Relaxed structures from a DFT study of Ge on Si's site at the triple Shockley stacking fault (5,3) on (0001) in SiC (P63mc); 4H polytype

They can include metastable forms, forms that only their symmetry keeps from distorting, and reference structures, such as a clean host or a free molecule. Many lattices were held, and may come from another functional. Learned potentials proposed many of the starting structures, and made any amorphous part.

A periodic cell with the fault and a point defect at one site (144 C, 1 Ge and 143 Si atoms), relaxed in r2SCAN:
288
Lattice="9.2277 -5.3276 0 0 10.6552 0 -1.538 -0.8879 30.1988" pbc="T T T"
Si 4.615 -2.664 0.01
Si 7.691 -2.664 0.011
Si 0.001 0 0.01
Si 3.077 0 0.01
Si 6.153 0 0.01
Si 1.539 2.664 0.01
Si 4.615 2.664 0.01
Si 7.691 2.664 0.01
Si 0.001 5.328 0.01
Si 3.077 5.328 0.01
Si 6.153 5.328 0.01
Si 1.539 7.992 0.011
C 4.615 -2.664 1.902
C 7.691 -2.664 1.903
C 0.002 0 1.902
C 3.077 0 1.902
C 6.153 0 1.902
C 1.54 2.664 1.902
C 4.615 2.664 1.902
C 7.691 2.664 1.902
C 0.001 5.328 1.902
C 3.077 5.328 1.902
C 6.153 5.328 1.902
C 1.54 7.991 1.902
Si 6.153 -3.552 2.527
Si 1.54 -0.888 2.527
Si 4.615 -0.888 2.527
Si 7.691 -0.888 2.527
Si 0.002 1.776 2.527
Si 3.077 1.776 2.527
Si 6.153 1.776 2.527
Si 1.54 4.44 2.527
Si 4.615 4.44 2.527
Si 7.691 4.44 2.527
Si 0.002 7.104 2.527
Si 3.077 7.103 2.527
C 6.153 -3.552 4.413
C 1.539 -0.889 4.413
C 4.615 -0.889 4.412
C 7.691 -0.889 4.413
C 0.001 1.775 4.412
C 3.077 1.775 4.413
C 6.153 1.775 4.412
C 1.539 4.439 4.412
C 4.615 4.439 4.412
C 7.691 4.439 4.412
C 0.001 7.103 4.413
C 3.077 7.103 4.413
Si 7.691 -4.44 5.044
Si 3.077 -1.776 5.044
Si 6.153 -1.776 5.044
Si 1.539 0.887 5.044
Si 4.615 0.887 5.044
Si 7.691 0.887 5.044
Si 0.001 3.551 5.044
Si 3.077 3.551 5.044
Si 6.153 3.551 5.044
Si 1.539 6.215 5.044
Si 4.615 6.215 5.044
Si 0.001 8.879 5.044
C 7.69 -4.441 6.936
C 3.076 -1.777 6.936
C 6.152 -1.777 6.936
C 1.538 0.887 6.936
C 4.614 0.887 6.936
C 7.69 0.887 6.936
C 0 3.551 6.936
C 3.076 3.551 6.936
C 6.152 3.551 6.936
C 1.538 6.215 6.936
C 4.614 6.215 6.936
C 0 8.878 6.936
Si 6.152 -3.553 7.56
Si 1.538 -0.889 7.56
Si 4.614 -0.889 7.561
Si 7.69 -0.889 7.56
Si 0 1.775 7.561
Si 3.076 1.775 7.56
Si 6.152 1.775 7.56
Si 1.538 4.439 7.561
Si 4.614 4.439 7.56
Si 7.69 4.439 7.56
Si 0 7.103 7.56
Si 3.076 7.103 7.561
C 6.151 -3.553 9.447
C 1.538 -0.889 9.447
C 4.613 -0.889 9.447
C 7.689 -0.889 9.447
C 0 1.775 9.447
C 3.076 1.775 9.447
C 6.151 1.775 9.447
C 1.538 4.439 9.447
C 4.614 4.439 9.447
C 7.69 4.439 9.447
C 0 7.102 9.447
C 3.075 7.102 9.447
Si 4.614 -2.664 10.073
Si 7.69 -2.665 10.073
Si 0 -0.001 10.074
Si 3.076 -0.001 10.074
Si 6.151 -0.001 10.074
Si 1.538 2.663 10.074
Si 4.614 2.663 10.074
Si 7.69 2.663 10.073
Si 0 5.327 10.073
Si 3.076 5.327 10.074
Si 6.152 5.327 10.073
Si 1.538 7.991 10.073
C 4.613 -2.664 11.96
C 7.689 -2.665 11.96
C 0 -0.001 11.961
C 3.075 -0.001 11.961
C 6.151 -0.001 11.961
C 1.537 2.663 11.961
C 4.613 2.663 11.961
C 7.689 2.663 11.96
C 0 5.327 11.96
C 3.075 5.327 11.961
C 6.151 5.327 11.96
C 1.537 7.991 11.96
Si 7.689 -4.441 12.586
Si 3.075 -1.777 12.587
Si 6.151 -1.777 12.586
Si 1.538 0.887 12.588
Si 4.613 0.888 12.588
Si 7.69 0.887 12.586
Si -0.001 3.551 12.587
Si 3.075 3.55 12.588
Si 6.152 3.551 12.587
Si 1.537 6.215 12.586
Si 4.613 6.215 12.586
Si -0.001 8.878 12.586
C 7.689 -4.441 14.473
C 3.076 -1.777 14.474
C 6.153 -1.777 14.473
C 1.538 0.887 14.476
C 4.614 0.887 14.476
C 7.691 0.887 14.473
C 0 3.551 14.474
C 3.076 3.551 14.476
C 6.152 3.551 14.474
C 1.538 6.216 14.473
C 4.613 6.216 14.473
C -0.001 8.878 14.473
Si 6.152 -3.552 15.1
Si 1.536 -0.89 15.098
Si 4.615 -0.89 15.098
Si 7.69 -0.889 15.1
Si -0.002 1.775 15.098
Si 3.076 1.775 15.105
Si 6.154 1.775 15.098
Si 1.537 4.441 15.099
Si 4.614 4.441 15.099
Si 7.689 4.439 15.1
Si 0 7.103 15.1
Si 3.076 7.103 15.101
C 6.152 -3.552 16.986
C 1.535 -0.891 16.983
C 4.617 -0.891 16.983
C 7.69 -0.888 16.988
C -0.004 1.775 16.983
C 3.076 1.776 16.998
C 6.156 1.775 16.983
C 1.537 4.443 16.983
C 4.615 4.444 16.983
C 7.69 4.44 16.988
C 0.001 7.103 16.986
C 3.076 7.103 16.988
Si 4.615 -2.666 17.619
Si 7.688 -2.664 17.619
Si 0.001 0 17.618
Si 3.076 -0.012 17.61
Si 6.152 0 17.618
Si 1.529 2.669 17.61
Si 4.624 2.669 17.61
Si 7.692 2.664 17.619
Si -0.001 5.329 17.619
Si 3.076 5.327 17.618
Si 6.153 5.329 17.619
Si 1.537 7.989 17.619
C 4.617 -2.672 19.513
C 7.681 -2.661 19.512
C 3.076 -0.063 19.492
C 0.003 0.001 19.512
C 6.15 0.001 19.512
C 1.483 2.695 19.492
C 4.669 2.696 19.492
C 7.699 2.666 19.512
C -0.006 5.334 19.512
C 3.076 5.325 19.512
C 6.159 5.334 19.513
C 1.536 7.983 19.512
Si 6.152 -3.552 20.138
Si 1.533 -0.901 20.137
Si 4.619 -0.901 20.137
Si 7.688 -0.887 20.137
Si -0.014 1.778 20.137
Ge 3.076 1.776 20.146
Si 6.166 1.778 20.137
Si 7.692 4.441 20.137
Si 1.529 4.451 20.137
Si 4.623 4.451 20.137
Si 0 7.103 20.138
Si 3.076 7.101 20.137
C 6.152 -3.552 22.027
C 1.538 -0.888 22.026
C 4.614 -0.887 22.026
C 7.69 -0.888 22.025
C 0 1.775 22.026
C 6.152 1.775 22.026
C 1.538 4.44 22.026
C 4.613 4.44 22.026
C 7.69 4.44 22.025
C 0 7.103 22.027
C 3.076 7.104 22.025
C 3.076 1.776 22.101
Si 7.689 -4.44 22.654
Si 3.076 -1.776 22.653
Si 6.152 -1.776 22.654
Si 1.532 0.884 22.67
Si 4.621 0.884 22.67
Si 7.69 0.887 22.654
Si 0 3.552 22.653
Si 3.076 3.559 22.67
Si 6.152 3.552 22.653
Si 1.538 6.216 22.654
Si 4.614 6.216 22.654
Si -0.001 8.879 22.654
C 7.69 -4.44 24.541
C 3.076 -1.775 24.541
C 6.153 -1.776 24.541
C 7.691 0.888 24.541
C 0.001 3.552 24.541
C 6.152 3.552 24.541
C 1.539 6.217 24.541
C 4.614 6.217 24.541
C 0 8.879 24.541
C 1.534 0.886 24.552
C 4.619 0.886 24.552
C 3.076 3.558 24.552
Si 4.615 -2.663 25.173
Si 7.691 -2.664 25.173
Si -0.002 -0.001 25.178
Si 3.077 0 25.177
Si 6.156 -0.001 25.178
Si 1.538 2.665 25.177
Si 4.615 2.665 25.177
Si 7.69 2.664 25.173
Si 0.001 5.328 25.173
Si 3.077 5.331 25.178
Si 6.152 5.328 25.173
Si 1.538 7.992 25.173
C 4.615 -2.663 27.066
C 7.691 -2.664 27.066
C 0 -0.001 27.069
C 3.077 0 27.068
C 6.155 -0.001 27.069
C 1.539 2.664 27.068
C 4.615 2.664 27.068
C 7.691 2.664 27.066
C 0.002 5.328 27.066
C 3.077 5.33 27.069
C 6.153 5.328 27.066
C 1.539 7.992 27.066
Si 7.69 -4.439 27.692
Si 3.077 -1.776 27.691
Si 6.153 -1.776 27.692
Si 1.538 0.888 27.692
Si 4.616 0.888 27.692
Si 7.692 0.888 27.692
Si 0.001 3.552 27.691
Si 3.077 3.552 27.692
Si 6.153 3.552 27.691
Si 1.539 6.217 27.691
Si 4.615 6.217 27.692
Si 0.001 8.879 27.692
C 7.691 -4.439 29.577
C 3.077 -1.776 29.577
C 6.153 -1.776 29.578
C 1.539 0.888 29.578
C 4.615 0.888 29.578
C 7.691 0.888 29.578
C 0.001 3.552 29.577
C 3.077 3.552 29.578
C 6.153 3.552 29.577
C 1.539 6.216 29.577
C 4.616 6.216 29.577
C 0.001 8.879 29.577

A periodic cell with the fault and a point defect at one site (144 C, 1 Ge and 143 Si atoms), relaxed in r2SCAN:
288
Lattice="9.2277 -5.3276 0 0 10.6552 0 -1.538 -0.8879 30.1988" pbc="T T T"
Si 7.687 -2.664 0.005
Si 0 0 0.004
Si 6.151 0 0.004
Si 9.226 0.002 0.005
Si 7.692 2.664 0.005
Si 3.076 5.327 0.004
Si 6.153 5.329 0.005
Si 1.537 7.989 0.005
Si 4.614 7.989 0.005
C 4.616 -2.673 1.899
C 7.681 -2.661 1.899
C 3.076 -0.064 1.878
C 0.002 0.001 1.899
C 6.149 0.001 1.899
C 1.482 2.696 1.878
C 4.669 2.696 1.877
C 7.699 2.666 1.899
C -0.007 5.334 1.899
C 3.076 5.325 1.899
C 6.159 5.334 1.899
C 1.536 7.983 1.899
Si 6.152 -3.552 2.525
Si 1.533 -0.901 2.524
Si 4.619 -0.901 2.524
Si 7.687 -0.887 2.525
Si -0.014 1.778 2.524
Ge 3.076 1.776 2.531
Si 6.166 1.778 2.524
Si 7.692 4.441 2.524
Si 1.529 4.451 2.524
Si 4.623 4.451 2.524
Si 0 7.104 2.525
Si 3.076 7.101 2.525
C 6.152 -3.552 4.413
C 1.538 -0.887 4.413
C 4.614 -0.887 4.413
C 7.69 -0.888 4.412
C 0 1.776 4.413
C 6.152 1.776 4.413
C 1.538 4.44 4.413
C 4.614 4.44 4.413
C 7.69 4.44 4.412
C 0 7.103 4.413
C 3.076 7.104 4.412
C 3.076 1.776 4.485
Si 7.689 -4.44 5.045
Si 3.076 -1.776 5.045
Si 6.152 -1.776 5.045
Si 7.69 0.888 5.045
Si 0 3.552 5.045
Si 6.152 3.552 5.046
Si 1.538 6.216 5.045
Si 4.614 6.216 5.045
Si 0 8.879 5.045
Si 1.531 0.884 5.061
Si 4.62 0.884 5.06
Si 3.076 3.559 5.06
C 7.689 -4.44 6.938
C 3.075 -1.775 6.939
C 6.152 -1.776 6.939
C 1.533 0.885 6.949
C 4.618 0.885 6.949
C 7.69 0.888 6.938
C 0 3.551 6.939
C 3.076 3.557 6.949
C 6.151 3.551 6.939
C 1.537 6.216 6.938
C 4.614 6.216 6.938
C -0.001 8.879 6.938
Si 6.151 -3.552 7.563
Si 1.536 -0.89 7.567
Si 4.614 -0.89 7.567
Si 7.69 -0.888 7.564
Si -0.003 1.776 7.567
Si 3.076 1.776 7.566
Si 6.154 1.776 7.567
Si 1.536 4.441 7.567
Si 4.615 4.442 7.567
Si 7.689 4.439 7.564
Si 0 7.103 7.564
Si 3.076 7.104 7.564
C 6.152 -3.552 9.451
C 1.538 -0.889 9.453
C 4.614 -0.889 9.453
C 7.689 -0.888 9.451
C -0.001 1.776 9.453
C 3.076 1.776 9.453
C 6.153 1.776 9.453
C 1.537 4.44 9.453
C 4.615 4.44 9.453
C 7.69 4.44 9.451
C 0 7.103 9.451
C 3.076 7.103 9.451
Si 4.614 -2.665 10.079
Si 7.689 -2.663 10.078
Si 0 0 10.079
Si 3.076 0 10.079
Si 6.152 0 10.079
Si 1.538 2.664 10.079
Si 4.614 2.664 10.079
Si 7.691 2.664 10.079
Si -0.001 5.328 10.079
Si 3.076 5.328 10.078
Si 6.153 5.328 10.079
Si 1.538 7.991 10.079
C 4.614 -2.664 11.966
C 7.69 -2.664 11.965
C 0.001 0 11.966
C 3.076 0 11.966
C 6.152 0 11.965
C 1.538 2.664 11.966
C 4.615 2.664 11.966
C 7.691 2.664 11.966
C 0 5.328 11.966
C 3.076 5.328 11.965
C 6.153 5.328 11.966
C 1.539 7.991 11.966
Si 7.69 -4.44 12.592
Si 3.076 -1.776 12.592
Si 6.152 -1.776 12.592
Si 1.539 0.888 12.592
Si 4.614 0.888 12.592
Si 7.69 0.888 12.592
Si 0 3.552 12.592
Si 3.076 3.552 12.592
Si 6.153 3.552 12.592
Si 1.538 6.215 12.592
Si 4.614 6.215 12.592
Si 0.001 8.879 12.592
C 7.69 -4.44 14.479
C 3.076 -1.776 14.479
C 6.152 -1.776 14.479
C 1.539 0.888 14.479
C 4.614 0.888 14.479
C 7.69 0.888 14.479
C 0.001 3.552 14.479
C 3.077 3.552 14.479
C 6.152 3.552 14.479
C 1.539 6.215 14.479
C 4.614 6.215 14.479
C 0.001 8.879 14.479
Si 6.152 -3.552 15.105
Si 1.539 -0.888 15.105
Si 4.614 -0.888 15.105
Si 7.69 -0.888 15.105
Si 0.001 1.776 15.105
Si 3.077 1.776 15.105
Si 6.152 1.776 15.105
Si 1.539 4.44 15.105
Si 4.614 4.44 15.105
Si 7.69 4.44 15.105
Si 0.001 7.103 15.105
Si 3.076 7.103 15.105
C 6.153 -3.552 16.991
C 1.539 -0.888 16.991
C 4.615 -0.888 16.991
C 7.691 -0.888 16.991
C 0.001 1.776 16.991
C 3.077 1.776 16.991
C 6.152 1.776 16.991
C 1.539 4.44 16.991
C 4.615 4.44 16.991
C 7.69 4.44 16.991
C 0.001 7.103 16.991
C 3.077 7.103 16.991
Si 4.615 -2.664 17.622
Si 7.69 -2.664 17.622
Si 0.001 0 17.622
Si 3.077 0 17.622
Si 6.153 0 17.622
Si 1.539 2.664 17.622
Si 4.614 2.664 17.622
Si 7.69 2.664 17.622
Si 0.001 5.328 17.622
Si 3.077 5.328 17.622
Si 6.152 5.328 17.622
Si 1.539 7.991 17.622
C 4.614 -2.664 19.513
C 7.69 -2.664 19.514
C 0 0 19.514
C 3.076 0 19.514
C 6.152 0 19.513
C 1.538 2.664 19.514
C 4.614 2.664 19.514
C 7.69 2.664 19.513
C 0.001 5.327 19.513
C 3.076 5.327 19.513
C 6.152 5.327 19.513
C 1.538 7.991 19.514
Si 6.152 -3.552 20.138
Si 1.538 -0.888 20.138
Si 4.614 -0.888 20.138
Si 7.69 -0.888 20.138
Si 0 1.776 20.138
Si 3.076 1.776 20.138
Si 6.152 1.775 20.138
Si 1.538 4.44 20.138
Si 4.614 4.44 20.138
Si 7.69 4.439 20.138
Si 0 7.103 20.138
Si 3.076 7.103 20.138
C 6.151 -3.553 22.024
C 1.537 -0.888 22.024
C 4.613 -0.889 22.024
C 7.689 -0.889 22.024
C 0 1.775 22.024
C 3.075 1.775 22.024
C 6.151 1.775 22.024
C 1.537 4.439 22.024
C 4.613 4.439 22.024
C 7.689 4.439 22.024
C -0.001 7.103 22.024
C 3.075 7.103 22.024
Si 6.151 -1.777 22.65
Si 7.689 0.887 22.65
Si 6.151 3.551 22.65
Si 1.537 6.215 22.65
Si 4.613 6.215 22.65
Si 7.689 -4.44 22.65
Si 3.075 -1.776 22.65
Si 1.538 0.887 22.651
Si 4.613 0.887 22.651
Si 0 3.551 22.65
Si 3.075 3.551 22.65
Si 0 8.879 22.65
C 7.689 -4.441 24.537
C 3.075 -1.777 24.537
C 6.151 -1.777 24.536
C 1.537 0.887 24.537
C 4.613 0.887 24.537
C 7.689 0.887 24.535
C -0.001 3.551 24.537
C 3.075 3.551 24.537
C 6.151 3.551 24.535
C 1.537 6.215 24.536
C 4.613 6.215 24.536
C -0.001 8.879 24.537
Si 4.614 -2.665 25.167
Si 7.689 -2.665 25.167
Si 0 0 25.169
Si 3.075 -0.001 25.168
Si 6.152 -0.001 25.167
Si 1.537 2.663 25.169
Si 4.613 2.663 25.167
Si 7.689 2.663 25.167
Si -0.001 5.327 25.167
Si 3.075 5.327 25.167
Si 6.151 5.326 25.167
Si 1.537 7.991 25.168
C 4.614 -2.665 27.059
C 7.689 -2.665 27.06
C -0.001 0 27.062
C 3.075 -0.001 27.062
C 6.152 -0.002 27.059
C 1.537 2.663 27.062
C 4.613 2.663 27.06
C 7.688 2.663 27.059
C -0.001 5.328 27.059
C 3.075 5.328 27.059
C 6.15 5.326 27.059
C 1.537 7.991 27.06
Si 7.687 -4.441 27.683
Si 3.077 -1.778 27.683
Si 6.151 -1.777 27.685
Si 1.537 0.887 27.689
Si 4.615 0.887 27.682
Si 7.689 0.887 27.684
Si -0.001 3.553 27.683
Si 3.075 3.553 27.683
Si 6.151 3.551 27.685
Si 1.537 6.215 27.685
Si 4.613 6.215 27.684
Si -0.003 8.877 27.683
C 7.685 -4.441 29.567
C 3.079 -1.779 29.567
C 6.151 -1.776 29.572
C 1.538 0.888 29.582
C 4.618 0.887 29.567
C 7.69 0.888 29.57
C -0.001 3.556 29.567
C 3.077 3.556 29.567
C 6.152 3.552 29.572
C 1.538 6.215 29.572
C 4.614 6.215 29.57
C -0.003 8.876 29.567
Si 1.538 -0.9 30.195
Si -0.01 1.781 30.195
Si 3.085 1.781 30.195

A periodic cell with the fault and a point defect at one site (144 C, 1 Ge and 143 Si atoms), relaxed in r2SCAN:
288
Lattice="9.2277 -5.3276 0 0 10.6552 0 -1.538 -0.8879 30.1988" pbc="T T T"
Si 4.618 -2.665 0.008
Si 7.688 -2.648 0.006
Ge 0.001 0.001 0.009
Si 3.092 -0.003 0.006
Si 6.153 0.001 0.007
Si 1.543 2.679 0.006
Si 4.612 2.663 0.008
Si 7.68 2.655 0.006
Si 0.001 5.332 0.008
Si 3.077 5.329 0.007
Si 6.139 5.324 0.006
Si 1.55 7.982 0.006
C 4.616 -2.663 1.901
C 7.693 -2.662 1.901
C 3.077 0 1.901
C 6.153 0.001 1.901
C 1.539 2.665 1.901
C 4.615 2.664 1.901
C 7.691 2.666 1.901
C 0.002 5.33 1.901
C 3.077 5.329 1.901
C 6.154 5.328 1.901
C 1.54 7.993 1.901
C 0.002 0.001 1.972
Si 6.154 -3.551 2.526
Si 1.546 -0.89 2.542
Si 4.616 -0.887 2.527
Si 7.692 -0.886 2.527
Si 0.002 1.784 2.542
Si 3.077 1.776 2.526
Si 6.153 1.777 2.527
Si 1.539 4.441 2.527
Si 4.615 4.44 2.527
Si 7.685 4.437 2.542
Si 0.002 7.106 2.526
Si 3.078 7.104 2.527
C 6.154 -3.551 4.413
C 1.544 -0.89 4.424
C 4.616 -0.888 4.414
C 7.691 -0.886 4.414
C 0.001 1.782 4.424
C 3.077 1.776 4.414
C 6.152 1.777 4.414
C 1.539 4.441 4.414
C 4.615 4.44 4.414
C 7.687 4.438 4.424
C 0.001 7.105 4.414
C 3.078 7.104 4.414
Si 7.69 -4.438 5.049
Si 6.154 -1.775 5.046
Si 1.54 0.889 5.049
Si 4.615 0.888 5.046
Si 7.691 0.889 5.046
Si 3.076 3.553 5.046
Si 1.539 6.217 5.046
Si 4.615 6.216 5.046
Si 0.001 8.879 5.05
Si 3.08 -1.777 5.051
Si 0.001 3.556 5.051
Si 6.15 3.551 5.051
C 7.689 -4.439 6.941
C 3.078 -1.777 6.941
C 6.152 -1.776 6.938
C 1.538 0.888 6.941
C 4.614 0.888 6.938
C 7.69 0.889 6.939
C 0 3.554 6.941
C 3.075 3.552 6.938
C 6.15 3.551 6.941
C 1.538 6.216 6.939
C 4.614 6.215 6.938
C 0 8.879 6.941
Si 6.152 -3.551 7.564
Si 1.539 -0.888 7.565
Si 4.615 -0.888 7.565
Si 7.69 -0.887 7.565
Si 0 1.777 7.565
Si 3.076 1.776 7.564
Si 6.151 1.776 7.564
Si 1.538 4.44 7.564
Si 4.613 4.44 7.564
Si 7.689 4.44 7.565
Si 0 7.104 7.564
Si 3.077 7.103 7.564
C 6.151 -3.552 9.451
C 1.538 -0.888 9.451
C 4.614 -0.888 9.451
C 7.689 -0.888 9.451
C 0 1.776 9.451
C 3.076 1.776 9.451
C 6.151 1.775 9.451
C 1.538 4.44 9.451
C 4.613 4.44 9.451
C 7.689 4.439 9.451
C 0 7.103 9.451
C 3.076 7.103 9.451
Si 4.614 -2.664 10.078
Si 7.689 -2.664 10.077
Si 0 0 10.077
Si 3.076 0 10.077
Si 6.152 0 10.078
Si 1.538 2.664 10.077
Si 4.614 2.664 10.077
Si 7.689 2.664 10.078
Si 0 5.327 10.078
Si 3.076 5.328 10.078
Si 6.151 5.327 10.077
Si 1.538 7.991 10.077
C 4.613 -2.664 11.965
C 7.689 -2.664 11.964
C 0 0 11.965
C 3.076 0 11.964
C 6.151 0 11.965
C 1.538 2.664 11.965
C 4.613 2.664 11.964
C 7.689 2.664 11.965
C 0 5.327 11.965
C 3.075 5.327 11.965
C 6.151 5.327 11.964
C 1.538 7.991 11.964
Si 7.689 -4.44 12.591
Si 3.075 -1.776 12.591
Si 6.151 -1.776 12.591
Si 1.538 0.888 12.591
Si 4.613 0.888 12.591
Si 7.689 0.888 12.591
Si 0 3.552 12.591
Si 3.076 3.552 12.591
Si 6.151 3.552 12.591
Si 1.537 6.215 12.591
Si 4.613 6.215 12.591
Si 0 8.879 12.591
C 7.69 -4.44 14.478
C 3.076 -1.776 14.478
C 6.152 -1.776 14.478
C 1.538 0.888 14.478
C 4.614 0.888 14.478
C 7.69 0.888 14.478
C 0 3.552 14.478
C 3.076 3.552 14.478
C 6.152 3.552 14.478
C 1.538 6.216 14.478
C 4.614 6.216 14.478
C 0 8.879 14.478
Si 6.152 -3.552 15.104
Si 1.538 -0.888 15.104
Si 4.614 -0.888 15.104
Si 7.69 -0.888 15.104
Si 0 1.776 15.104
Si 3.076 1.776 15.104
Si 6.152 1.776 15.104
Si 1.538 4.44 15.104
Si 4.614 4.44 15.104
Si 7.69 4.44 15.104
Si 0 7.104 15.104
Si 3.076 7.104 15.104
C 6.152 -3.551 16.99
C 1.538 -0.887 16.99
C 4.614 -0.887 16.99
C 7.69 -0.887 16.99
C 0 1.776 16.99
C 3.076 1.776 16.99
C 6.152 1.776 16.99
C 1.538 4.44 16.99
C 4.614 4.44 16.99
C 7.69 4.44 16.99
C 0 7.104 16.99
C 3.076 7.104 16.99
Si 4.614 -2.663 17.621
Si 7.69 -2.663 17.621
Si 0 0 17.621
Si 3.076 0.001 17.621
Si 6.152 0 17.621
Si 1.538 2.664 17.621
Si 4.614 2.664 17.621
Si 7.69 2.664 17.621
Si 0 5.328 17.621
Si 3.076 5.328 17.621
Si 6.152 5.328 17.621
Si 1.538 7.992 17.621
C 4.615 -2.663 19.512
C 7.69 -2.663 19.513
C 0.001 0.001 19.513
C 3.076 0.001 19.512
C 6.152 0.001 19.512
C 1.538 2.664 19.512
C 4.614 2.665 19.513
C 7.69 2.664 19.513
C 0 5.328 19.512
C 3.076 5.328 19.512
C 6.152 5.328 19.513
C 1.539 7.992 19.513
Si 6.152 -3.551 20.137
Si 1.538 -0.888 20.137
Si 4.614 -0.887 20.136
Si 7.69 -0.887 20.137
Si 0 1.776 20.137
Si 3.076 1.776 20.137
Si 6.152 1.776 20.137
Si 1.538 4.44 20.136
Si 4.614 4.44 20.137
Si 7.69 4.44 20.137
Si 0 7.104 20.137
Si 3.076 7.104 20.137
C 6.152 -3.551 22.023
C 1.538 -0.888 22.023
C 4.614 -0.887 22.022
C 7.69 -0.887 22.023
C 0 1.776 22.023
C 3.075 1.776 22.023
C 6.152 1.776 22.023
C 1.538 4.44 22.022
C 4.614 4.44 22.023
C 7.69 4.44 22.024
C 0 7.104 22.023
C 3.076 7.104 22.023
Si 7.689 -4.439 22.65
Si 3.077 -1.775 22.649
Si 6.151 -1.775 22.649
Si 1.538 0.888 22.65
Si 4.613 0.888 22.649
Si 7.69 0.888 22.65
Si 0 3.552 22.649
Si 3.075 3.552 22.649
Si 6.151 3.552 22.65
Si 1.538 6.215 22.649
Si 4.614 6.216 22.65
Si 0 8.879 22.65
C 7.69 -4.438 24.537
C 3.078 -1.775 24.535
C 6.151 -1.774 24.535
C 1.538 0.888 24.536
C 4.613 0.887 24.535
C 7.69 0.889 24.536
C 0.001 3.554 24.534
C 3.075 3.552 24.535
C 6.151 3.552 24.537
C 1.539 6.215 24.534
C 4.615 6.216 24.537
C 0.001 8.879 24.537
Si 4.615 -2.663 25.167
Si 7.69 -2.659 25.164
Si 0 0.001 25.168
Si 3.076 0 25.167
Si 6.152 0.001 25.167
Si 1.538 2.664 25.167
Si 4.611 2.663 25.164
Si 7.69 2.664 25.168
Si 0.001 5.329 25.167
Si 3.077 5.327 25.167
Si 6.152 5.328 25.168
Si 1.542 7.99 25.164
C 4.617 -2.663 27.061
C 7.691 -2.655 27.053
C 0 0 27.061
C 3.075 -0.001 27.061
C 6.152 0.003 27.061
C 1.537 2.664 27.061
C 4.608 2.661 27.053
C 7.691 2.666 27.062
C 0.002 5.331 27.061
C 3.078 5.327 27.061
C 6.154 5.328 27.062
C 1.546 7.988 27.053
Si 7.691 -4.428 27.675
Si 3.079 -1.777 27.685
Si 6.153 -1.772 27.685
Si 1.538 0.888 27.687
Si 4.612 0.887 27.686
Si 7.691 0.89 27.687
Si 6.143 3.547 27.676
Si 0.001 3.556 27.685
Si 3.074 3.551 27.685
Si 1.542 6.215 27.685
Si 4.616 6.216 27.687
Si 0.01 8.875 27.675
C 7.691 -4.374 29.55
C 3.087 -1.778 29.573
C 6.151 -1.765 29.573
C 1.536 0.887 29.575
C 4.607 0.883 29.573
C 7.691 0.892 29.575
C 3.068 3.55 29.573
C 6.096 3.52 29.55
C 0.003 3.563 29.573
C 1.547 6.21 29.573
C 4.618 6.215 29.575
C 0.057 8.848 29.55
